Relaxed structures: Fm-3m SrS(100) on F-43m TmNiSb(100)

2 cells of SrS(100) on 2 of TmNiSb(100), with [010] along [001]; the film is strained by +3.5% and +3.5% in the plane and −1.1% along its normal. The learned potential PET-MAD placed the film on the substrate, for up to three pairs of terminations. DFT then relaxed up to 6 Å on each side of the interface, with the rest of the substrate held and the rest of the film rigid, and the same atoms of each slab alone.

The interface (16 Ni, 12 S, 16 Sb, 12 Sr and 16 Tm atoms), relaxed in r2SCAN+rVV10:
72
Lattice="4.4076 4.4076 0 -4.4076 4.4076 0 0 0 56" pbc="T T F"
Ni 0.001 6.614 7.426
Tm -2.122 2.207 8.646
Tm 2.119 2.208 8.646
Sb -0.003 4.422 8.619
Sb -0.002 8.805 8.616
Ni -2.203 4.411 10.234
Ni 2.203 4.41 10.235
Sb -2.198 2.204 11.803
Sb 2.193 2.205 11.804
Tm -0.001 4.415 11.807
Tm -0.001 8.809 11.807
Ni 0 2.204 13.398
Ni 0 6.611 13.398
Sb 0 0 14.956
Tm -2.204 2.204 14.956
Tm 2.204 2.204 14.956
Sb 0 4.408 14.956
Ni -2.204 4.408 16.514
Ni 2.204 4.408 16.514
Tm 0 0 18.073
Sb -2.204 2.204 18.073
Sb 2.204 2.204 18.073
Tm 0 4.408 18.073
Ni 0 2.204 19.631
Ni 0 6.611 19.631
Sb 0 0 21.189
Tm -2.204 2.204 21.189
Tm 2.204 2.204 21.189
Sb 0 4.408 21.189
Ni -2.204 4.408 22.748
Ni 2.204 4.408 22.748
Tm 0 0 24.306
Sb -2.204 2.204 24.306
Sb 2.204 2.204 24.306
Tm 0 4.408 24.306
Ni 0 2.204 25.864
Ni 0 6.611 25.864
Tm -2.196 2.203 27.402
Tm 2.196 2.203 27.402
Sb 0 4.417 27.448
Sb 0 8.804 27.449
Ni -2.204 4.406 28.981
Ni 2.204 4.406 28.98
Sb -2.134 2.202 30.465
Sb 2.134 2.202 30.465
Tm 0 4.51 30.647
Tm 0 8.708 30.648
Ni 0 2.204 31.929
S 0 0.174 33.482
S 0 4.219 33.482
Sr -2.042 6.604 33.661
Sr 2.042 6.604 33.661
Sr 0 0.032 36.557
Sr 0 4.356 36.557
S -2.173 6.602 36.59
S 2.172 6.602 36.59
S 0 4.398 39.547
Sr -2.204 6.602 39.547
Sr 2.204 6.602 39.547
S 0 8.805 39.547
Sr 0 4.398 42.528
S -2.204 6.602 42.528
S 2.204 6.602 42.528
Sr 0 8.805 42.528
Sr -2.197 2.199 45.518
S 0 4.4 45.507
Sr -2.197 6.607 45.518
S 0 8.807 45.507
Sr 0.002 4.399 48.423
Sr 0.002 8.807 48.423
S -2.203 6.603 48.475
S 2.205 6.603 48.475

The strained slab of Fm-3m SrS(100) alone (12 S and 12 Sr atoms), relaxed in r2SCAN+rVV10:
24
Lattice="4.4076 4.4076 0 -4.4076 4.4076 0 0 0 28" pbc="T T F"
S 0.003 4.388 6.561
Sr -2.201 6.586 6.614
Sr 2.208 6.59 6.616
S 0.005 8.796 6.563
Sr 0.003 4.387 9.517
S -2.204 6.591 9.532
S 2.205 6.593 9.534
Sr 0 8.795 9.518
S 0.001 4.386 12.511
Sr -2.203 6.59 12.511
Sr 2.205 6.59 12.511
S 0.001 8.794 12.511
Sr 0.001 4.386 15.492
S -2.203 6.59 15.492
S 2.205 6.59 15.492
Sr 0.001 8.794 15.492
S 0.001 4.388 18.471
Sr -2.196 6.595 18.483
Sr 2.212 6.595 18.483
S 0.001 8.796 18.471
Sr 0.003 4.387 21.387
S -2.201 6.591 21.439
S 2.206 6.591 21.439
Sr 0.003 8.795 21.387
